Relaxed structures from a DFT study of interstitial O in amorphous In2O3

They can include metastable forms and reference structures, such as a clean host or a free molecule. Learned potentials proposed many of the starting structures, and made any amorphous part.

A periodic cell (In72O109), relaxed in r2SCAN:
181
Lattice="13.4364 0 0 0 13.4364 0 0 0 13.4364" pbc="T T T"
O 11.152 4.063 0.146
O 12.617 12.005 0.12
O 8.227 2.087 0.183
O 1.965 3.79 0.24
O 2.747 11.499 0.195
O 12.441 1.668 0.386
In 7.333 9.679 0.366
O 6.407 7.653 0.48
In 2.253 9.175 0.491
In 6.772 3.561 0.604
O 0.191 9.411 0.631
O 11.041 6.963 0.666
O 1.852 7.1 0.84
In 13.301 3.804 1.006
O 8.041 5.3 1.089
O 9.341 13.105 1.076
O 5.536 10.665 1.243
O 10.691 10.445 1.339
In 13.154 7.174 1.383
In 2.707 13.133 1.477
O 6.572 0.464 1.682
In 3.705 3.895 1.722
In 10.332 5.205 1.664
In 10.058 8.494 1.812
O 10.203 2.496 2.002
O 4.524 5.841 1.981
In 12.716 10.708 2.042
O 8.044 10.415 2.198
In 12.562 0.822 2.34
In 8.489 1.26 2.296
O 3.256 1.798 2.293
O 5.743 3.249 2.349
In 6.553 6.513 2.283
O 12.562 5.378 2.482
O 3.012 8.913 2.453
O 1.078 0.091 2.608
In 6.613 12.044 2.595
O 11.985 8.568 2.736
O 0.031 2.735 2.811
O 2.055 4.655 2.909
In 2.802 6.613 2.947
O 8.58 7.561 2.944
In 9.814 11.712 2.867
In 4.787 9.703 3.015
O 11.826 12.419 3.03
O 4.303 12.74 2.992
In 5.167 1.39 3.203
O 10.75 1.719 3.167
O 0.919 7.581 3.444
O 9.815 4.853 3.541
O 8.373 12.965 3.635
O 5.845 8.06 3.693
O 0.559 10.961 3.722
In 1.715 1.808 3.768
O 7.978 2.292 4.054
In 0.23 4.552 4.117
In 7.753 9.228 4.109
O 6.87 5.621 4.199
In 1.734 9.379 4.168
O 9.714 10.044 4.196
O 6.205 10.803 4.221
In 12.468 7.646 4.544
In 10.196 3.199 4.696
In 8.904 6.264 4.798
O 3.594 10.213 4.82
O 4.724 2.713 4.94
O 5.975 0.27 4.961
O 0.255 0.906 5.044
In 6.755 3.706 5.059
O 3.437 6.235 5.083
In 4.588 12.063 5.088
In 13.181 12.363 5.094
O 1.649 3.279 5.348
In 8.02 0.589 5.42
In 5.562 6.771 5.491
O 10.79 6.878 5.49
O 12.101 3.764 5.592
O 0.043 6.085 5.593
O 11.197 12.262 5.742
O 7.88 7.932 5.781
O 12.699 9.341 5.817
In 10.846 10.239 5.862
O 8.773 4.349 5.951
O 9.797 1.615 6.075
In 3.489 4.218 6.073
O 1.888 8.711 6.17
O 3.499 13.361 6.351
In 13.407 2.344 6.53
O 5.561 4.855 6.501
In 5.073 1.303 6.649
In 3.862 9.402 6.84
O 6.951 2.344 6.918
In 1.559 6.745 6.863
O 8.402 12.676 6.928
In 11.662 5.658 7.036
O 5.132 11.124 7.032
O 4.97 7.756 7.222
O 0.265 11.94 7.166
In 10.481 13.413 7.317
In 0.627 9.921 7.445
In 9.017 2.955 7.571
O 9.851 10.022 7.596
In 8.831 8.241 7.717
O 12.232 1.167 7.805
O 4.116 2.781 7.784
O 2.601 5.246 7.834
In 6.99 11.573 7.967
O 2.643 10.478 8.238
In 3.596 12.334 8.219
O 0.977 2.834 8.299
In 5.988 3.897 8.345
O 10.708 4.11 8.312
O 13.33 6.134 8.297
O 7.762 6.566 8.309
O 10.494 6.975 8.268
O 5.475 13.335 8.581
O 1.936 7.981 8.728
O 7.079 9.49 8.686
O 9.716 1.376 8.885
O 12.799 9.462 9.011
In 13.303 13.127 8.963
O 2.032 0.058 9.101
O 8.018 3.973 9.147
In 6.139 7.521 9.068
In 2.731 2.084 9.172
O 11.12 12.331 9.159
In 0.813 4.544 9.425
In 9.351 5.646 9.354
In 10.936 10.255 9.402
O 5.153 5.452 9.504
In 3.271 6.407 9.529
In 11.513 2.518 9.642
O 8.047 11.886 9.752
In 0.125 7.683 9.893
O 4.378 8.155 10.055
O 5.891 2.71 10.23
O 9.438 8.964 10.157
In 2.843 9.558 10.228
In 9.46 13.306 10.294
O 12.935 1.185 10.474
In 5.705 0.577 10.551
O 12.594 4.079 10.571
O 3.744 11.45 10.636
O 2.706 3.622 10.658
O 1.489 6.124 10.667
In 7.746 10.05 10.682
O 3.666 1.075 10.918
In 7.988 2.942 10.985
O 0.42 12.108 10.969
O 6.918 7.354 11.094
O 7.757 0.842 11.196
O 10.049 2.906 11.25
In 4.97 4.333 11.339
O 12.164 7.285 11.338
O 1.15 9.093 11.322
In 2.362 12.854 11.253
O 9.668 6.05 11.433
O 11.255 10.257 11.67
In 10.432 8.2 11.842
In 11.683 5.312 11.947
O 10.631 0.13 12.044
O 3.952 6.047 12.021
O 6.192 9.836 12.006
O 7.001 4.469 12.128
In 5.149 7.813 12.145
In 13.277 10.439 12.153
In 12.979 0.276 12.317
In 2.833 2.371 12.418
O 5.644 12.964 12.4
O 3.658 9.206 12.489
O 8.386 11.327 12.589
In 1.965 5.736 12.684
In 7.927 6.427 12.677
In 4.656 11.135 12.686
O 1.768 0.623 12.935
In 10.419 11.721 13.121
In 7.578 13.33 13.135
In 10.399 2.09 13.16
O 4.657 3.231 13.181
O 13.374 5.54 13.237
O 8.949 8.388 13.287

A periodic cell (In72O109), relaxed in HSE06:
181
Lattice="13.4364 0 0 0 13.4364 0 0 0 13.4364" pbc="T T T"
O 12.597 12.022 0.098
O 8.223 2.069 0.198
O 1.964 3.793 0.228
O 11.15 4.056 0.155
O 2.79 11.476 0.299
O 12.428 1.663 0.376
In 7.34 9.658 0.362
O 6.418 7.651 0.486
In 2.268 9.201 0.546
In 6.783 3.551 0.594
O 0.219 9.467 0.644
O 11.055 6.927 0.698
O 1.829 7.124 0.842
In 13.317 3.808 1.016
O 8.023 5.299 1.081
O 9.306 13.066 1.067
O 10.705 10.429 1.332
O 5.552 10.642 1.255
In 13.164 7.154 1.416
In 2.719 13.13 1.514
O 6.568 0.429 1.681
In 3.704 3.886 1.702
In 10.335 5.187 1.668
In 10.086 8.476 1.791
O 10.168 2.432 2.008
O 4.529 5.827 1.952
In 12.717 10.711 2.057
O 8.055 10.395 2.187
In 12.566 0.814 2.314
In 8.463 1.232 2.291
O 3.257 1.793 2.314
O 5.722 3.219 2.294
In 6.546 6.497 2.279
O 12.587 5.357 2.492
O 3.037 8.889 2.485
O 1.073 0.093 2.604
In 6.628 12.02 2.584
O 12.003 8.55 2.737
O 0.046 2.723 2.801
In 9.814 11.699 2.845
O 2.06 4.663 2.885
In 2.826 6.602 2.948
O 8.628 7.558 2.942
In 4.81 9.684 3.027
O 11.819 12.42 3
O 4.312 12.755 3.012
In 5.178 1.389 3.204
O 10.791 1.761 3.151
O 9.809 4.811 3.525
O 0.939 7.578 3.47
O 8.385 12.953 3.627
O 5.892 8.057 3.682
In 1.712 1.807 3.765
O 0.537 10.938 3.766
O 7.941 2.264 4.046
In 0.254 4.551 4.122
In 7.786 9.214 4.093
O 6.893 5.613 4.193
In 1.749 9.372 4.185
O 9.716 10.076 4.212
O 6.22 10.793 4.207
In 12.481 7.644 4.557
In 10.227 3.191 4.704
In 8.928 6.25 4.771
O 3.605 10.214 4.823
O 4.753 2.732 4.928
O 5.98 0.275 4.968
O 3.544 6.216 4.999
O 0.335 0.89 5.092
In 6.779 3.707 5.074
In 4.613 12.062 5.078
In 13.221 12.369 5.133
O 1.67 3.294 5.328
In 8.023 0.575 5.404
In 5.597 6.769 5.487
O 10.82 6.811 5.462
O 12.124 3.747 5.588
O 0.05 6.08 5.604
O 7.924 7.919 5.764
O 11.246 12.264 5.768
O 8.789 4.332 5.935
O 12.684 9.312 5.851
In 10.86 10.255 5.863
In 3.509 4.263 6.036
O 9.78 1.617 6.069
O 1.897 8.704 6.188
O 3.525 13.366 6.333
In 13.428 2.352 6.533
O 5.585 4.86 6.503
In 5.065 1.333 6.615
In 3.877 9.411 6.833
O 6.939 2.355 6.933
In 1.477 6.764 6.931
O 8.4 12.687 6.926
In 11.651 5.65 7.049
O 5.139 11.137 7.015
O 5.015 7.792 7.2
O 0.29 11.918 7.192
In 10.483 13.429 7.309
In 0.635 9.905 7.468
In 9.002 2.956 7.562
O 9.866 9.998 7.583
In 8.815 8.249 7.71
O 12.243 1.164 7.787
O 4.108 2.787 7.766
O 2.635 5.306 7.776
In 6.975 11.608 7.973
O 10.456 6.957 8.243
O 2.677 10.475 8.249
In 3.586 12.347 8.178
O 0.972 2.881 8.288
In 5.965 3.901 8.346
O 10.69 4.106 8.309
O 13.307 6.107 8.335
O 7.743 6.614 8.356
O 5.455 13.31 8.609
O 1.888 7.99 8.742
O 7.059 9.529 8.714
O 9.721 1.386 8.875
O 12.773 9.442 8.997
In 13.288 13.137 8.958
O 2.03 0.077 9.071
In 2.72 2.105 9.141
O 8.006 3.981 9.133
In 6.12 7.562 9.091
O 11.107 12.339 9.145
In 9.328 5.652 9.348
In 10.932 10.272 9.386
In 0.774 4.526 9.498
O 5.116 5.441 9.509
In 3.248 6.403 9.512
In 11.48 2.531 9.652
O 8.054 11.924 9.738
In 0.111 7.696 9.924
O 4.338 8.141 10.059
O 5.879 2.727 10.228
O 9.416 9.02 10.159
In 2.837 9.567 10.246
In 9.458 13.333 10.29
O 12.889 1.185 10.464
In 5.689 0.59 10.556
O 2.606 3.603 10.634
O 12.536 4.091 10.596
O 1.49 6.132 10.678
In 7.735 10.121 10.688
O 3.701 11.441 10.705
O 3.659 1.101 10.887
In 7.972 2.941 10.96
O 0.416 12.132 10.963
O 6.852 7.293 11.119
O 7.737 0.852 11.191
In 2.352 12.894 11.202
O 10.016 2.881 11.255
O 12.137 7.288 11.345
O 1.126 9.13 11.298
In 4.999 4.364 11.352
O 9.655 6.061 11.421
O 11.266 10.259 11.663
In 10.409 8.223 11.799
O 10.598 0.127 12.048
In 11.668 5.336 11.984
O 3.944 6.037 12.048
O 6.193 9.829 12.012
O 7.015 4.448 12.132
In 5.127 7.808 12.17
In 13.278 10.465 12.163
In 12.971 0.284 12.305
In 2.818 2.383 12.39
O 5.657 12.941 12.38
O 3.647 9.196 12.52
O 8.389 11.314 12.577
In 1.964 5.752 12.701
In 7.923 6.427 12.678
In 4.648 11.128 12.708
O 1.778 0.621 12.901
O 4.637 3.234 13.144
In 10.416 11.714 13.115
In 7.577 13.321 13.12
In 10.387 2.093 13.16
O 13.377 5.534 13.246
O 8.967 8.372 13.277

A periodic cell (In72O109, charge -1, net moment 1 μB), relaxed in r2SCAN:
181
Lattice="13.4364 0 0 0 13.4364 0 0 0 13.4364" pbc="T T T"
O 12.626 11.97 0.049
O 11.084 4.05 0.229
O 1.956 3.823 0.282
O 12.325 1.672 0.414
O 8.414 2.143 0.438
O 0.049 9.245 0.425
In 7.294 9.679 0.378
O 6.344 7.697 0.54
In 6.815 3.544 0.642
O 10.995 6.996 0.573
In 2.166 9.134 0.712
O 1.799 7.045 0.843
In 13.264 3.797 0.993
O 8 5.348 1.08
O 9.357 13.019 1.106
In 13.106 7.172 1.275
O 10.742 10.454 1.332
O 5.538 10.728 1.278
In 10.284 5.325 1.648
O 6.662 0.448 1.737
In 3.709 3.876 1.748
In 10.044 8.539 1.783
In 2.578 12.649 1.782
O 4.526 5.789 2.041
In 12.835 10.681 1.964
O 8.078 10.348 2.204
O 1.584 10.729 2.153
In 6.521 6.5 2.304
In 12.429 0.893 2.417
In 8.676 1.218 2.387
O 3.282 1.862 2.389
O 5.784 3.239 2.371
O 12.526 5.437 2.468
O 3.25 8.627 2.5
O 1.008 0.156 2.637
In 6.699 12.032 2.644
O 11.988 8.558 2.658
O 13.424 2.775 2.818
O 8.636 7.516 2.933
In 9.898 11.676 2.886
O 10.609 1.81 2.958
O 2.045 4.644 2.973
In 2.8 6.578 3.008
In 4.872 9.683 3.033
O 11.92 12.369 3.025
O 4.286 12.703 3.067
In 5.181 1.376 3.19
O 9.708 4.729 3.436
O 0.942 7.673 3.399
In 1.702 1.854 3.741
O 8.445 12.894 3.699
O 5.917 8.048 3.754
In 1.804 9.496 3.99
O 7.937 2.242 4.068
In 0.201 4.56 4.104
In 7.797 9.184 4.118
O 6.868 5.613 4.214
O 9.757 9.986 4.18
O 6.266 10.791 4.259
In 12.503 7.63 4.435
O 0.061 10.626 4.372
In 10.231 3.106 4.599
In 8.927 6.204 4.755
O 3.624 10.247 4.77
O 5.976 0.267 4.964
O 0.2 0.978 5.04
O 4.733 2.717 4.967
In 6.746 3.69 5.039
In 4.623 12.065 5.138
O 3.41 6.25 5.168
In 13.048 12.496 5.203
In 8.012 0.573 5.44
O 1.632 3.284 5.376
O 10.834 6.807 5.359
O 0.073 6.108 5.546
O 12.085 3.776 5.569
In 5.609 6.785 5.553
O 11.057 12.299 5.736
O 7.9 7.886 5.79
O 8.801 4.331 5.891
O 12.586 9.249 5.877
In 10.788 10.274 5.886
O 9.788 1.612 6.077
In 3.483 4.2 6.087
O 1.856 8.78 6.062
O 3.51 13.355 6.397
O 5.563 4.869 6.507
In 13.409 2.389 6.555
In 5.069 1.314 6.667
In 1.637 6.771 6.75
In 3.808 9.411 6.803
O 6.944 2.362 6.922
In 11.657 5.668 6.969
O 8.354 12.699 6.987
O 5.102 11.113 7.064
O 0.123 11.944 7.228
O 4.952 7.795 7.258
In 10.427 -0.001 7.364
In 0.63 9.939 7.401
In 9.007 2.99 7.521
O 9.775 10.056 7.602
In 8.755 8.277 7.737
O 12.205 1.17 7.771
O 4.105 2.795 7.802
O 2.562 5.236 7.826
In 6.931 11.613 8.017
O 13.303 6.125 8.238
O 10.438 6.994 8.156
O 2.594 10.511 8.185
In 5.963 3.929 8.349
O 10.698 4.143 8.281
In 3.592 12.357 8.297
O 0.962 2.809 8.351
O 7.7 6.627 8.381
O 1.928 7.973 8.611
O 5.487 13.37 8.592
O 7.033 9.538 8.749
O 9.657 1.428 8.906
O 12.724 9.417 8.89
In 13.289 13.145 8.994
O 2.019 0.105 9.123
O 8.012 4.034 9.086
In 2.751 2.1 9.23
In 6.081 7.578 9.155
O 11.016 12.329 9.174
In 9.35 5.692 9.318
In 0.797 4.572 9.378
In 10.907 10.246 9.393
O 5.115 5.481 9.52
In 3.236 6.432 9.49
In 11.485 2.558 9.584
In 0.086 7.666 9.801
O 7.911 11.993 9.834
O 4.291 8.183 10.131
O 5.909 2.746 10.21
O 9.385 8.967 10.158
In 2.801 9.625 10.176
In 9.42 13.341 10.31
O 12.716 1.133 10.444
O 3.743 11.486 10.54
In 5.757 0.606 10.575
O 12.6 4.068 10.552
O 1.473 6.14 10.632
O 2.76 3.662 10.687
In 7.736 10.118 10.729
In 7.991 3.023 10.91
O 0.413 12.095 10.91
O 3.724 1.084 10.954
O 1.097 9.081 11.143
O 10.053 3.044 11.227
O 12.09 7.214 11.216
O 6.774 7.337 11.172
O 7.802 0.962 11.32
In 2.356 12.892 11.337
In 4.948 4.355 11.364
O 9.603 6.051 11.415
O 11.233 10.235 11.624
In 10.417 8.18 11.835
In 11.605 5.255 11.914
O 6.144 9.836 12.019
O 10.55 0.14 12.073
O 3.929 6.055 12.092
In 13.275 10.415 12.066
O 7.002 4.437 12.156
In 5.018 7.867 12.243
In 12.922 0.295 12.304
In 2.827 2.392 12.449
O 5.769 12.946 12.367
O 1.475 0.88 12.627
O 8.396 11.294 12.596
In 1.925 5.721 12.66
In 7.863 6.45 12.678
O 3.551 9.315 12.664
In 4.669 11.195 12.662
In 10.39 2.125 13.074
In 10.438 11.693 13.109
O 4.667 3.23 13.204
O 13.311 5.494 13.176
In 7.631 13.326 13.202
O 8.905 8.396 13.264
O 2.867 12.01 13.297

A periodic cell (In72O109, charge -1, net moment 1 μB), relaxed in HSE06:
181
Lattice="13.4364 0 0 0 13.4364 0 0 0 13.4364" pbc="T T T"
O 12.61 11.97 0.022
O 11.087 4.053 0.218
O 1.939 3.828 0.273
O 12.298 1.658 0.409
O 0.062 9.258 0.414
In 7.298 9.658 0.372
O 8.433 2.146 0.463
O 6.349 7.69 0.547
In 6.84 3.543 0.641
O 10.998 6.978 0.604
In 2.163 9.121 0.741
O 1.776 7.051 0.85
In 13.271 3.814 1.008
O 7.992 5.355 1.076
O 9.337 12.998 1.097
In 13.1 7.173 1.286
O 10.739 10.437 1.31
O 5.545 10.711 1.29
In 10.295 5.308 1.649
O 6.669 0.419 1.736
In 3.709 3.879 1.735
In 10.059 8.526 1.771
In 2.573 12.623 1.809
In 12.832 10.69 1.928
O 4.522 5.782 2.059
O 8.082 10.327 2.19
O 1.571 10.719 2.167
O 5.778 3.217 2.322
In 6.514 6.489 2.307
In 12.421 0.877 2.398
In 8.679 1.199 2.388
O 3.294 1.902 2.431
O 12.543 5.43 2.466
O 3.251 8.621 2.522
O 1.008 0.191 2.586
In 6.72 12.009 2.631
O 12.002 8.562 2.663
O 13.403 2.771 2.818
O 2.027 4.659 2.95
O 8.667 7.518 2.936
In 9.904 11.664 2.858
O 10.607 1.773 2.986
In 2.8 6.572 3.023
In 4.883 9.665 3.036
O 11.919 12.347 2.991
O 4.266 12.722 3.08
In 5.19 1.379 3.186
O 9.725 4.713 3.43
O 0.952 7.681 3.426
In 1.689 1.865 3.721
O 8.458 12.877 3.688
O 5.936 8.04 3.754
In 1.808 9.495 4.007
O 7.916 2.222 4.061
In 0.208 4.565 4.109
In 7.814 9.172 4.108
O 6.877 5.607 4.217
O 9.746 10.019 4.189
O 6.271 10.783 4.238
In 12.511 7.64 4.447
O 0.109 10.665 4.437
In 10.245 3.096 4.601
In 8.944 6.196 4.741
O 3.632 10.251 4.766
O 5.98 0.27 4.961
O 4.763 2.731 4.968
O 0.286 0.954 5.077
In 6.766 3.689 5.058
In 4.637 12.067 5.128
O 3.435 6.235 5.154
O 10.859 6.77 5.346
In 13.085 12.508 5.292
In 8.018 0.554 5.419
O 1.641 3.296 5.359
O 0.083 6.113 5.548
In 5.601 6.768 5.545
O 12.1 3.76 5.565
O 7.945 7.881 5.774
O 12.601 9.288 5.847
O 11.098 12.306 5.769
O 8.806 4.317 5.875
In 10.796 10.292 5.872
O 9.769 1.613 6.076
In 3.491 4.205 6.08
O 1.874 8.777 6.081
O 3.543 13.351 6.402
O 5.569 4.87 6.514
In 5.071 1.327 6.647
In 13.429 2.393 6.553
In 1.627 6.773 6.763
In 3.833 9.426 6.788
O 6.932 2.374 6.938
In 11.655 5.666 6.979
O 5.117 11.125 7.049
O 8.351 12.704 6.98
O 4.985 7.823 7.233
O 0.152 11.93 7.284
In 10.426 0.015 7.366
In 0.639 9.924 7.413
In 8.992 2.99 7.514
O 9.806 10.021 7.584
In 8.752 8.277 7.725
O 12.222 1.163 7.754
O 4.101 2.787 7.793
O 2.575 5.257 7.809
In 6.923 11.639 8.025
O 10.411 6.97 8.143
O 13.295 6.113 8.25
O 2.622 10.505 8.177
O 0.967 2.831 8.344
O 10.681 4.137 8.272
In 3.59 12.363 8.29
In 5.942 3.929 8.355
O 7.693 6.666 8.42
O 1.909 7.964 8.62
O 5.478 13.352 8.624
O 7.022 9.564 8.766
O 9.659 1.434 8.896
O 12.716 9.4 8.878
In 13.292 13.164 9.006
O 2.026 0.115 9.118
O 8 4.036 9.078
In 2.749 2.104 9.22
In 6.07 7.605 9.17
O 10.996 12.333 9.163
In 9.331 5.689 9.312
In 0.778 4.567 9.399
In 10.911 10.259 9.375
O 5.091 5.475 9.525
In 3.221 6.424 9.492
In 11.459 2.571 9.588
In 0.082 7.668 9.809
O 7.927 12.012 9.823
O 4.27 8.173 10.134
O 5.897 2.758 10.214
O 9.375 9.013 10.156
In 2.797 9.625 10.155
In 9.418 13.361 10.306
O 12.662 1.129 10.44
O 12.564 4.085 10.546
In 5.741 0.617 10.588
O 1.466 6.134 10.639
O 3.712 11.471 10.565
O 2.729 3.657 10.664
In 7.728 10.161 10.727
In 7.971 3.022 10.897
O 0.415 12.115 10.918
O 3.718 1.092 10.953
O 1.095 9.106 11.119
O 10.021 3.02 11.222
O 12.076 7.229 11.216
O 6.724 7.287 11.191
O 7.785 0.969 11.325
In 2.361 12.901 11.345
In 4.952 4.374 11.374
O 9.599 6.056 11.402
O 11.242 10.236 11.609
In 10.397 8.197 11.796
In 11.61 5.279 11.924
O 6.149 9.829 12.022
O 10.52 0.132 12.073
O 3.913 6.056 12.107
In 13.274 10.422 12.051
O 7.004 4.418 12.165
In 12.914 0.301 12.296
In 5.005 7.864 12.259
O 5.787 12.916 12.348
In 2.807 2.413 12.424
O 1.454 0.91 12.569
O 8.397 11.281 12.593
In 1.917 5.731 12.672
In 7.863 6.448 12.677
O 3.561 9.311 12.717
In 4.666 11.186 12.674
In 10.383 2.129 13.062
In 10.433 11.686 13.094
O 4.633 3.246 13.182
O 13.308 5.499 13.181
O 8.915 8.378 13.249
In 7.632 13.31 13.193
O 2.899 12.062 13.315

A periodic cell (In72O109, charge -2), relaxed in r2SCAN:
181
Lattice="13.4364 0 0 0 13.4364 0 0 0 13.4364" pbc="T T T"
O 12.641 11.98 0.055
O 11.066 4.051 0.204
O 1.968 3.826 0.278
O 12.333 1.691 0.384
O 8.412 2.142 0.424
In 7.296 9.685 0.393
O 6.333 7.712 0.546
O 0.026 9.257 0.483
In 6.82 3.552 0.638
O 10.992 6.993 0.557
In 2.161 9.115 0.704
O 1.783 7.039 0.851
In 13.27 3.79 0.972
O 7.98 5.358 1.077
O 9.351 13.015 1.116
In 13.097 7.174 1.333
O 5.547 10.737 1.284
O 10.784 10.455 1.398
O 6.669 0.451 1.733
In 10.312 5.321 1.65
In 3.704 3.884 1.75
In 10.047 8.536 1.806
In 2.623 12.676 1.764
O 4.518 5.798 2.047
In 12.9 10.76 2.012
O 1.699 10.752 2.052
O 8.094 10.349 2.222
In 6.511 6.51 2.308
In 12.425 0.927 2.388
In 8.682 1.218 2.384
O 3.293 1.862 2.39
O 5.776 3.249 2.357
O 12.521 5.369 2.428
O 3.241 8.613 2.519
O 1.01 0.151 2.587
In 6.707 12.035 2.645
O 11.935 8.441 2.714
O 0.012 2.764 2.804
O 10.602 1.86 2.922
O 8.609 7.522 2.938
O 2.045 4.653 2.977
In 2.794 6.587 3.036
In 4.854 9.689 3.034
In 9.913 11.662 2.951
O 11.877 12.457 3.001
O 4.314 12.724 3.071
In 5.202 1.387 3.194
O 9.64 4.699 3.396
O 0.927 7.675 3.41
In 1.707 1.825 3.736
O 8.444 12.897 3.704
O 5.907 8.059 3.766
In 1.762 9.547 3.96
O 7.892 2.224 4.056
In 0.196 4.552 4.095
In 7.796 9.191 4.136
O 6.852 5.615 4.218
O 9.759 9.978 4.246
O 0.004 10.636 4.181
O 6.259 10.794 4.26
In 12.522 7.693 4.542
In 10.24 3.121 4.59
In 8.916 6.195 4.736
O 3.599 10.274 4.759
O 5.974 0.268 4.984
O 0.241 0.931 5.039
O 4.74 2.722 4.969
In 6.747 3.694 5.045
In 4.623 12.07 5.14
In 13.062 12.44 5.113
O 3.412 6.247 5.183
O 10.839 6.686 5.308
In 8.008 0.577 5.441
O 1.643 3.265 5.368
O 12.098 3.738 5.543
O 0.085 6.075 5.55
In 5.614 6.797 5.566
O 11.067 12.252 5.708
O 7.885 7.873 5.796
O 8.789 4.314 5.878
In 10.893 10.21 5.918
O 1.842 8.781 6.038
O 9.793 1.606 6.054
In 3.478 4.203 6.084
O 12.47 8.958 6.221
O 3.51 13.36 6.402
In 13.42 2.356 6.532
O 5.562 4.876 6.513
In 5.069 1.316 6.674
In 1.626 6.78 6.75
In 3.775 9.421 6.786
O 6.943 2.367 6.933
In 11.663 5.692 6.972
O 8.35 12.712 6.993
O 5.096 11.108 7.067
O 0.096 11.906 7.183
O 4.94 7.816 7.263
In 10.441 13.407 7.327
In 0.565 9.89 7.398
In 9.017 2.983 7.512
O 9.773 10.075 7.612
O 12.211 1.149 7.749
In 8.755 8.295 7.731
O 4.101 2.801 7.8
O 2.555 5.247 7.831
In 6.934 11.616 8.02
O 10.431 7.007 8.156
O 2.562 10.515 8.17
O 0.951 2.812 8.339
In 5.967 3.936 8.347
O 10.706 4.149 8.264
O 13.299 6.146 8.252
In 3.588 12.347 8.294
O 7.695 6.651 8.391
O 1.917 7.985 8.62
O 5.491 13.369 8.585
O 7.036 9.552 8.764
O 9.674 1.421 8.878
In 13.279 13.098 8.967
O 2.006 0.102 9.107
O 8.022 4.042 9.073
O 12.806 9.53 9.084
In 2.739 2.1 9.219
In 6.074 7.603 9.161
O 11.019 12.319 9.161
In 9.346 5.707 9.315
In 0.796 4.581 9.364
In 10.904 10.233 9.406
O 5.115 5.491 9.516
In 3.235 6.44 9.494
In 11.501 2.55 9.553
In 0.096 7.679 9.832
O 7.922 12.006 9.836
O 4.279 8.197 10.137
O 5.918 2.757 10.203
O 9.388 8.962 10.187
In 2.773 9.635 10.155
In 9.445 13.348 10.299
O 12.687 1.091 10.413
O 12.606 4.056 10.54
O 3.739 11.484 10.517
In 5.773 0.616 10.561
O 1.473 6.138 10.631
O 2.766 3.67 10.67
In 7.755 10.138 10.743
O 3.736 1.093 10.928
In 8 3.034 10.901
O 0.422 12.074 10.915
O 10.063 3.034 11.202
O 12.078 7.206 11.205
O 6.757 7.327 11.178
O 1.151 9.039 11.242
O 7.821 0.973 11.303
In 2.357 12.908 11.312
In 4.954 4.369 11.36
O 9.595 6.049 11.415
O 11.226 10.231 11.668
In 11.605 5.248 11.903
In 10.424 8.178 11.869
O 6.157 9.843 12.02
O 10.546 0.127 12.086
O 7.007 4.439 12.148
O 3.924 6.065 12.09
In 13.274 10.394 12.078
In 5.013 7.883 12.249
In 12.914 0.285 12.283
O 5.806 12.948 12.343
In 2.838 2.402 12.432
O 1.45 0.926 12.552
O 8.411 11.288 12.613
In 1.918 5.731 12.663
In 7.861 6.457 12.683
O 3.58 9.344 12.7
In 4.686 11.211 12.651
In 10.388 2.127 13.058
O 4.672 3.237 13.191
O 13.309 5.49 13.163
In 10.451 11.684 13.16
In 7.655 13.335 13.193
O 8.901 8.399 13.285
O 2.949 12.144 13.256
